Relaxed structures from a DFT study of these cases:
- (1-ethyl-1,4-cyclohexadiene)(ethylbenzene)ruthenium adsorbed on a full inhibitor layer of butanal (bound by butanal → C4H8O*; 0.9 per nm²) on amorphous Si3N4 with 4.3 NH2 and 4.3 NH per nm²
- the reaction Ru(PhEt)(Et-chd) → Ru(PhEt)* + Et-chd (Ru(PhEt)(Et-chd) = (1-ethyl-1,4-cyclohexadiene)(ethylbenzene)ruthenium) at a full inhibitor layer of butanal (bound by butanal → C4H8O*; 0.9 per nm²) on amorphous Si3N4 with 4.3 NH2 and 4.3 NH per nm²
- the reaction N-H* + Ru(PhEt)(Et-chd) → N-Ru(Et-chd)(PhEt·H)* (Ru(PhEt)(Et-chd) = (1-ethyl-1,4-cyclohexadiene)(ethylbenzene)ruthenium) at a full inhibitor layer of butanal (bound by butanal → C4H8O*; 0.9 per nm²) on amorphous Si3N4 with 4.3 NH2 and 4.3 NH per nm²
- the reaction [C4H8O]* + Ru(PhEt)(Et-chd) → [C4H8O]Ru(PhEt)* + Et-chd (Ru(PhEt)(Et-chd) = (1-ethyl-1,4-cyclohexadiene)(ethylbenzene)ruthenium) at a full inhibitor layer of butanal (bound by butanal → C4H8O*; 0.9 per nm²) on amorphous Si3N4 with 4.3 NH2 and 4.3 NH per nm²

They can include metastable forms and reference structures, such as a clean host or a free molecule. Learned potentials proposed many of the starting structures, and made any amorphous part.

A slab (C20H58N46ORuSi31), relaxed in r2SCAN+rVV10 with the first 39 atoms held:
157
Lattice="10.7284 0 0 0.5929 10.8538 0 0 0 27.5" pbc="T T F"
H 2.188 4.547 6
H 5.754 2.33 6.18
H 10.494 4.261 6.169
H 3.997 7.335 6.398
H 6.981 8.052 6.417
H 3.483 2.948 6.589
H 6.258 10.457 6.727
H 5.228 4.859 6.786
Si 1.007 4.577 6.898
H 1.956 8.568 7.009
H 10.335 1.802 7.178
N 3.734 6.919 7.282
Si 5.192 1.868 7.478
N 3.711 2.662 7.536
N 8.811 6.255 7.483
H 2.967 10.382 7.474
N 5.474 0.144 7.553
H 8.732 0.884 7.605
H 11.187 8.916 7.608
N 0.959 6.191 7.706
Si 7.428 7.49 7.714
N 8.138 0.096 7.828
Si 4.791 5.75 7.882
Si 2.231 7.385 7.867
N 10.335 8.554 8.019
N 1.193 3.546 8.275
Si 10.277 6.88 8.401
N 3.258 10.443 8.433
Si 10.619 2.415 8.501
N 6.178 6.616 8.522
Si 6.697 0.455 8.707
N 6.376 2.136 8.839
Si 2.889 3.427 8.774
Si 9.291 9.658 8.783
Si 8.696 4.95 8.914
N 7.897 8.588 8.904
N 9.094 3.269 8.985
N 3.942 4.813 9.137
N 2.371 7.853 9.543
Si 2.249 0.799 9.61
N 0.541 1.127 9.584
Si 3.473 9.261 9.631
Si 7.496 3.034 9.827
N 9.779 6.002 9.8
N 7.277 4.747 9.892
N 4.986 8.666 9.949
N 3.074 2.264 10.003
Si 6.636 8.938 10.023
Si 6.404 6.194 10.219
N 7.139 10.546 10.316
N 9.741 10.483 10.309
Si 3.897 5.085 10.819
N 3.359 10.551 10.817
Si 10.578 0.234 10.991
Si 1.974 7.088 11.12
N 4.984 6.263 11.211
N 6.867 7.637 11.179
N 2.287 5.355 11.306
N 7.807 2.462 11.434
Si 8.464 10.32 11.443
Si 9.991 5.805 11.466
Si 3.658 2.466 11.624
N 4.648 3.798 11.59
Si 4.812 7.943 11.568
N 10.48 4.167 11.802
N 0.398 7.071 11.825
N 0.905 9.699 12.032
N 3.105 8.006 12.066
N 8.896 8.813 12.145
N 4.772 1.277 12.183
Si 9.449 2.787 12.241
Si 4.388 10.737 12.234
N 10.533 1.415 12.261
Si 1.403 4.275 12.389
Si 6.494 1.739 12.501
H 5.126 4.023 12.455
N 8.645 6.076 12.515
Si 10.505 8.516 12.54
N 2.237 2.758 12.603
Si 7.828 7.579 12.637
N 5.226 9.307 12.583
N 7.458 0.369 12.834
Si 2.334 9.33 12.939
H 8.537 5.362 13.225
N 2.414 0.053 13.315
Si 1.306 1.423 13.26
H 5.849 9.155 13.374
H 8.023 10.682 13.684
N 6.251 2.768 13.835
N 9.069 3.175 13.893
N 1.195 4.857 14.022
H 6.605 5.458 14.05
H 4.167 5.609 14.016
H 0.719 5.747 14.123
N 7.149 7.964 14.169
O 10.376 8.362 14.195
H 7.027 3.257 14.253
H 9.835 3.709 14.297
H 2.153 7.525 14.339
H 5.446 2.648 14.425
N 1.98 8.521 14.435
H 8.914 2.357 14.471
H 7.673 8.789 14.454
H 6.135 10.82 14.492
H 1.999 4.823 14.633
N 0.846 1.575 14.915
C 4.565 5.311 14.99
C 6.081 5.446 14.995
C 0.71 8.748 15.065
H 0.466 2.454 15.232
H 4.21 4.283 15.184
H 8.744 5.493 15.327
H 0.614 9.827 15.259
H 1.581 1.276 15.543
H 4.148 9.699 15.576
C 6.117 10.684 15.575
H 7.689 0.303 15.802
Ru 5.91 7.461 15.796
H 5.124 0.791 15.944
H 3.209 6.795 16.05
C 5.156 9.608 15.977
C 4.164 6.284 16.079
C 7.489 10.483 16.113
C 6.795 5.386 16.19
H 0.828 6.923 16.168
C 8.29 5.334 16.306
H 8.37 3.157 16.45
C 0.572 7.975 16.363
H 10.247 7.979 16.655
H 9.871 3.977 16.905
H 8.621 6.173 16.927
C 8.781 4.035 16.951
C 7.747 9.472 16.959
H 2.462 8.653 17.097
C 5.339 8.937 17.192
C 4.893 6.177 17.276
H 8.762 9.306 17.307
H 5.554 4.081 17.428
C 5.948 5.111 17.411
C 1.443 8.534 17.477
C 6.707 8.593 17.501
H 1.097 9.542 17.73
H 4.522 8.652 17.843
H 8.492 3.981 18.002
H 4.502 6.635 18.175
H 6.527 5.249 18.325
H 1.82 6.655 18.488
C 1.442 7.655 18.72
H 7.986 7.415 18.751
C 7.049 7.976 18.835
H 6.278 7.268 19.135
H 0.431 7.538 19.119
H 2.065 8.073 19.513
H 7.987 9.753 19.679
C 7.194 9.045 19.923
H 6.267 9.612 20.03
H 7.427 8.589 20.887

A slab (C20H58N46ORuSi31), relaxed in r2SCAN+rVV10 with the first 39 atoms held:
157
Lattice="10.7284 0 0 0.5929 10.8538 0 0 0 27.5" pbc="T T F"
H 2.188 4.547 6
H 5.754 2.33 6.18
H 10.494 4.261 6.169
H 3.997 7.335 6.398
H 6.981 8.052 6.417
H 3.483 2.948 6.589
H 6.258 10.457 6.727
H 5.228 4.859 6.786
Si 1.007 4.577 6.898
H 1.956 8.568 7.009
H 10.335 1.802 7.178
N 3.734 6.919 7.282
Si 5.192 1.868 7.478
N 3.711 2.662 7.536
N 8.811 6.255 7.483
H 2.967 10.382 7.474
N 5.474 0.144 7.553
H 8.732 0.884 7.605
H 11.187 8.916 7.608
N 0.959 6.191 7.706
Si 7.428 7.49 7.714
N 8.138 0.096 7.828
Si 4.791 5.75 7.882
Si 2.231 7.385 7.867
N 10.335 8.554 8.019
N 1.193 3.546 8.275
Si 10.277 6.88 8.401
N 3.258 10.443 8.433
Si 10.619 2.415 8.501
N 6.178 6.616 8.522
Si 6.697 0.455 8.707
N 6.376 2.136 8.839
Si 2.889 3.427 8.774
Si 9.291 9.658 8.783
Si 8.696 4.95 8.914
N 7.897 8.588 8.904
N 9.094 3.269 8.985
N 3.942 4.813 9.137
N 2.371 7.853 9.543
Si 2.257 0.801 9.612
N 0.55 1.141 9.593
Si 3.466 9.263 9.632
Si 7.496 3.029 9.845
N 9.787 5.996 9.799
N 7.278 4.746 9.9
N 4.979 8.669 9.935
N 3.086 2.264 10.001
Si 6.625 8.944 10.007
Si 6.394 6.192 10.216
N 7.13 10.547 10.302
N 9.737 10.53 10.294
Si 3.897 5.078 10.818
N 3.364 10.553 10.819
Si 10.574 0.259 10.992
Si 1.984 7.085 11.118
N 4.967 6.269 11.192
N 6.829 7.651 11.183
N 2.287 5.351 11.298
Si 8.462 10.328 11.418
N 7.804 2.456 11.469
Si 9.998 5.805 11.469
Si 3.666 2.46 11.624
N 4.656 3.795 11.595
Si 4.822 7.952 11.559
N 10.481 4.171 11.835
N 0.412 7.067 11.824
N 8.916 8.79 12.034
N 0.905 9.71 12.005
N 3.104 8.021 12.061
N 4.769 1.267 12.195
Si 4.387 10.727 12.242
N 10.526 1.422 12.284
Si 9.445 2.796 12.285
Si 1.415 4.275 12.392
Si 6.491 1.708 12.53
H 5.109 4.027 12.471
N 8.647 6.091 12.499
Si 10.507 8.524 12.49
N 2.241 2.754 12.595
Si 7.834 7.599 12.6
N 5.218 9.298 12.608
N 7.431 0.316 12.842
Si 2.319 9.339 12.933
H 8.477 5.37 13.189
N 2.407 0.052 13.319
Si 1.311 1.429 13.266
H 5.982 9.214 13.288
H 6.043 5.757 13.478
H 7.774 10.497 13.56
N 6.242 2.697 13.892
N 9.064 3.196 13.943
N 1.261 4.869 14.026
H 0.78 5.758 14.116
H 4.205 7.369 14.101
N 7.264 8.103 14.126
O 10.332 8.394 14.147
H 7.006 3.202 14.318
H 9.822 3.748 14.336
H 2.14 7.541 14.362
N 1.937 8.533 14.432
H 8.919 2.383 14.533
H 5.459 2.509 14.495
H 5.108 4.686 14.503
C 5.63 5.65 14.478
H 8.163 8.4 14.512
H 2.114 4.892 14.573
C 4.723 6.788 14.85
N 0.869 1.605 14.926
H 5.602 10.602 14.936
C 0.659 8.729 15.05
H 0.541 2.513 15.224
H 7.744 5.638 15.299
H 0.552 9.796 15.298
H 8.061 10.564 15.401
H 1.621 1.309 15.535
C 6.694 5.755 15.544
C 5.993 10.174 15.852
Ru 6.18 7.893 16.025
C 4.309 6.789 16.188
H 1.055 6.939 16.169
C 0.504 7.879 16.308
C 7.416 10.433 16.269
H 10.181 7.597 16.408
H 3.476 7.411 16.492
H 4.015 9.675 16.527
H 4.373 4.681 16.809
C 5.078 9.644 16.753
H 6.931 0.499 16.87
C 6.287 5.751 16.869
C 7.809 9.185 17.016
C 4.787 5.667 17.082
H 8.853 8.903 17.062
H 7.675 3.41 17.227
H 2.002 8.957 17.404
C 0.985 8.582 17.568
H 11.096 9.47 17.741
H 8.227 5.792 17.757
C 5.539 8.907 17.901
C 7.23 5.396 17.979
C 6.94 8.675 17.982
C 7.303 3.874 18.142
H 4.531 5.852 18.126
H 6.316 3.454 18.352
H 1.574 6.793 18.645
H 3.686 8.079 18.58
H 7.3 7.987 18.739
C 0.945 7.676 18.79
H 6.901 5.843 18.922
H 7.967 3.597 18.963
H 10.656 7.322 18.975
C 4.61 8.485 18.998
H 3.772 10.454 19.354
H 5.075 7.684 19.579
H 1.288 8.189 19.69
C 4.269 9.661 19.915
H 5.173 10.083 20.359
H 3.605 9.349 20.723

A slab (C20H58N46ORuSi31), relaxed in r2SCAN+rVV10 with the first 39 atoms held:
157
Lattice="10.7284 0 0 0.5929 10.8538 0 0 0 27.5" pbc="T T F"
H 2.188 4.547 6
H 5.754 2.33 6.18
H 10.494 4.261 6.169
H 3.997 7.335 6.398
H 6.981 8.052 6.417
H 3.483 2.948 6.589
H 6.258 10.457 6.727
H 5.228 4.859 6.786
Si 1.007 4.577 6.898
H 1.956 8.568 7.009
H 10.335 1.802 7.178
N 3.734 6.919 7.282
Si 5.192 1.868 7.478
N 3.711 2.662 7.536
N 8.811 6.255 7.483
H 2.967 10.382 7.474
N 5.474 0.144 7.553
H 8.732 0.884 7.605
H 11.187 8.916 7.608
N 0.959 6.191 7.706
Si 7.428 7.49 7.714
N 8.138 0.096 7.828
Si 4.791 5.75 7.882
Si 2.231 7.385 7.867
N 10.335 8.554 8.019
N 1.193 3.546 8.275
Si 10.277 6.88 8.401
N 3.258 10.443 8.433
Si 10.619 2.415 8.501
N 6.178 6.616 8.522
Si 6.697 0.455 8.707
N 6.376 2.136 8.839
Si 2.889 3.427 8.774
Si 9.291 9.658 8.783
Si 8.696 4.95 8.914
N 7.897 8.588 8.904
N 9.094 3.269 8.985
N 3.942 4.813 9.137
N 2.371 7.853 9.543
Si 2.223 0.801 9.608
N 0.513 1.109 9.586
Si 3.457 9.268 9.635
Si 7.505 3.027 9.83
N 9.798 5.983 9.796
N 7.268 4.736 9.875
N 3.057 2.259 9.998
N 4.981 8.704 10.005
Si 6.643 8.933 10.012
Si 6.404 6.18 10.2
N 9.727 10.432 10.35
N 7.139 10.537 10.332
Si 3.891 5.103 10.823
N 3.317 10.551 10.822
Si 10.56 0.209 11.024
Si 1.947 7.085 11.13
N 6.959 7.596 11.07
N 4.99 6.288 11.211
N 2.276 5.362 11.299
N 7.82 2.452 11.432
Si 10.014 5.759 11.46
Si 8.441 10.331 11.504
Si 3.654 2.471 11.615
N 4.63 3.811 11.582
Si 4.745 7.95 11.579
N 10.511 4.144 11.833
N 11.099 7.068 11.841
N 3.074 8.012 12.078
N 0.85 9.683 12.135
N 4.773 1.276 12.159
Si 4.388 10.738 12.216
N 10.544 1.401 12.273
Si 9.462 2.775 12.28
N 8.859 8.845 12.307
H 5.123 4.014 12.449
Si 1.429 4.271 12.426
Si 6.486 1.786 12.514
N 8.636 6.002 12.453
Si 7.856 7.501 12.492
N 2.249 2.742 12.612
Si 10.477 8.468 12.649
N 5.261 9.286 12.62
N 7.424 0.407 12.882
Si 2.309 9.328 12.968
N 2.437 0.033 13.317
Si 1.319 1.409 13.275
H 8.629 5.522 13.363
H 5.164 9.13 13.619
N 6.213 2.928 13.759
H 7.963 10.752 13.754
N 9.062 3.12 13.919
N 1.295 4.859 14.041
N 7.138 7.585 14.08
H 7.028 3.385 14.153
H 0.766 5.693 14.265
H 6.353 6.974 14.288
O 10.386 8.173 14.333
H 6.889 8.532 14.342
H 5.481 2.749 14.429
H 9.661 3.799 14.371
N 1.989 8.512 14.448
H 8.847 2.349 14.539
H 2.225 7.526 14.458
H 2.041 4.699 14.699
N 0.846 1.524 14.917
H 5.117 0.605 14.951
C 0.763 8.775 15.119
H 0.591 9.858 15.11
H 0.277 2.3 15.221
Ru 8.632 6.83 15.489
H 1.584 1.34 15.582
H 6 9.845 15.589
C 5.254 0.037 15.882
H 6.467 5.107 15.953
H 8.22 9.66 16.097
H 3.729 10.584 16.101
H 8.833 4.106 16.249
C 7.276 5.64 16.451
H 0.942 7.175 16.498
C 0.745 8.252 16.528
H 9.716 0.172 16.569
C 6.493 0.507 16.592
H 6.042 2.607 16.644
C 8.582 5.093 16.612
C 8.209 10.637 16.587
C 3.962 0.136 16.687
H 6.234 7.532 16.722
H 3.726 1.174 16.935
H 10.467 8.363 16.937
C 7.159 6.996 16.957
H 2.776 8.717 17.039
C 8.878 0.178 17.28
C 6.404 1.817 17.323
C 9.525 5.903 17.326
H 1.657 10.028 17.337
H 10.537 5.517 17.406
C 1.774 8.941 17.414
H 4.623 10.43 17.623
C 8.793 1.512 17.943
C 7.686 2.247 17.959
H 9.735 10.259 18.018
H 5.621 1.755 18.092
C 7.834 7.373 18.21
H 9.689 1.884 18.432
C 9.047 6.8 18.376
H 7.685 3.214 18.451
H 6.957 9.249 18.68
C 1.658 8.514 18.871
H 1.748 7.429 18.969
H 5.145 7.534 18.957
C 7.172 8.296 19.182
H 9.651 6.991 19.259
H 0.69 8.8 19.288
H 2.438 8.97 19.483
C 5.866 7.736 19.753
H 7.867 8.52 19.997
H 6.046 6.797 20.281
H 5.407 8.439 20.45

A slab (C12H46N46ORuSi31), relaxed in r2SCAN+rVV10 with the first 39 atoms held:
137
Lattice="10.7284 0 0 0.5929 10.8538 0 0 0 27.5" pbc="T T F"
H 2.188 4.547 6
H 5.754 2.33 6.18
H 10.494 4.261 6.169
H 3.997 7.335 6.398
H 6.981 8.052 6.417
H 3.483 2.948 6.589
H 6.258 10.457 6.727
H 5.228 4.859 6.786
Si 1.007 4.577 6.898
H 1.956 8.568 7.009
H 10.335 1.802 7.178
N 3.734 6.919 7.282
Si 5.192 1.868 7.478
N 3.711 2.662 7.536
N 8.811 6.255 7.483
H 2.967 10.382 7.474
N 5.474 0.144 7.553
H 8.732 0.884 7.605
H 11.187 8.916 7.608
N 0.959 6.191 7.706
Si 7.428 7.49 7.714
N 8.138 0.096 7.828
Si 4.791 5.75 7.882
Si 2.231 7.385 7.867
N 10.335 8.554 8.019
N 1.193 3.546 8.275
Si 10.277 6.88 8.401
N 3.258 10.443 8.433
Si 10.619 2.415 8.501
N 6.178 6.616 8.522
Si 6.697 0.455 8.707
N 6.376 2.136 8.839
Si 2.889 3.427 8.774
Si 9.291 9.658 8.783
Si 8.696 4.95 8.914
N 7.897 8.588 8.904
N 9.094 3.269 8.985
N 3.942 4.813 9.137
N 2.371 7.853 9.543
Si 2.228 0.8 9.609
N 0.52 1.115 9.589
Si 3.457 9.268 9.635
Si 7.503 3.026 9.832
N 9.8 5.983 9.795
N 7.268 4.737 9.874
N 3.071 2.254 9.988
N 4.978 8.703 10.015
Si 6.64 8.93 10.011
Si 6.399 6.177 10.202
N 9.726 10.448 10.343
N 7.134 10.535 10.325
Si 3.893 5.101 10.823
N 3.321 10.548 10.823
Si 10.561 0.221 11.021
Si 1.95 7.088 11.139
N 6.947 7.595 11.079
N 4.985 6.288 11.213
N 2.279 5.366 11.3
N 7.816 2.453 11.435
Si 10.013 5.759 11.458
Si 8.438 10.337 11.487
Si 3.669 2.468 11.6
N 4.648 3.81 11.576
Si 4.748 7.949 11.591
N 10.512 4.147 11.839
N 11.099 7.069 11.851
N 4.777 1.269 12.148
N 3.073 8.009 12.101
N 0.855 9.684 12.103
Si 4.387 10.738 12.221
N 10.545 1.404 12.282
Si 9.459 2.778 12.294
N 8.853 8.846 12.277
Si 1.431 4.274 12.421
N 8.628 5.987 12.441
Si 6.486 1.779 12.519
H 5.12 4.016 12.455
Si 7.865 7.494 12.486
N 2.261 2.751 12.578
Si 10.472 8.484 12.622
N 5.263 9.284 12.64
N 7.429 0.399 12.876
Si 2.305 9.339 12.966
N 2.43 0.046 13.314
Si 1.337 1.438 13.265
H 8.778 5.689 13.433
H 5.148 9.116 13.636
H 7.907 10.691 13.706
N 6.194 2.882 13.796
N 9.039 3.05 13.939
N 1.319 4.836 14.046
N 7.229 7.519 14.121
H 7.051 3.215 14.229
H 9.363 3.919 14.346
H 0.686 5.58 14.316
H 6.508 6.838 14.342
O 10.361 8.27 14.329
H 5.469 2.644 14.457
H 6.925 8.426 14.453
N 1.942 8.622 14.489
H 9.213 2.277 14.568
H 2.138 4.813 14.637
H 2.096 7.624 14.584
H 11.253 10.077 14.817
N 0.894 1.679 14.907
C 0.692 9.017 15.049
H 0.642 2.631 15.145
Ru 8.883 6.814 15.464
H 1.597 1.345 15.553
H 7.209 4.575 15.916
H 9.772 4.187 16.188
C 7.867 5.284 16.408
C 0.603 8.84 16.541
C 9.267 5.073 16.552
H 6.381 6.831 16.733
H 0.987 7.854 16.804
H 10.282 8.867 16.849
C 7.418 6.551 16.937
H 2.422 9.932 16.89
H 0.368 0.039 17.066
C 9.997 6.092 17.242
H 0.344 5.957 17.301
C 1.397 9.913 17.28
C 8.021 7.118 18.15
C 9.344 6.874 18.287
H 6.618 8.654 18.588
C 1.413 9.669 18.783
H 1.858 8.699 19.019
H 9.912 7.252 19.132
C 7.178 7.876 19.124
H 5.54 6.447 19.163
H 11.126 9.672 19.188
H 1.984 10.436 19.308
H 7.822 8.391 19.843
C 6.184 6.979 19.866
H 6.712 6.231 20.46
H 5.546 7.562 20.533
